Relaxed surfaces of BeSiN2 (Pmc21)

Miller indices refer to the conventional cell with roughly a = 2.9 Å, b = 5.0 Å, c = 4.7 Å. A slab's termination, or an adsorbate's site, needn't be the most stable one. Unless it was free, the lattice is the bulk crystal's, which may come from another functional.

A (010) slab (6 Be, 12 N and 6 Si atoms), relaxed in r2SCAN+rVV10:
24
Lattice="2.8633 0 0 0 4.6646 0 0 0 26.9417" pbc="T T F"
N 0 2.956 6.91
Be 0 4.554 7.113
Si 1.432 2.363 7.623
N 1.432 0.592 7.687
N 1.432 2.911 9.327
Si 1.432 4.653 9.376
N 0 0.572 10.164
Be 0 2.347 10.156
Be 0 0.005 11.825
N 0 2.903 11.819
Si 1.432 2.337 12.627
N 1.432 0.587 12.664
Si 1.432 0.005 14.314
N 1.432 2.92 14.278
N 0 0.571 15.122
Be 0 2.338 15.117
Be 0 0.014 16.786
N 0 2.904 16.778
N 1.432 0.579 17.614
Si 1.432 2.321 17.565
Si 1.432 0.031 19.319
N 1.432 2.924 19.255
Be 0 2.221 19.829
N 0 0.624 20.032
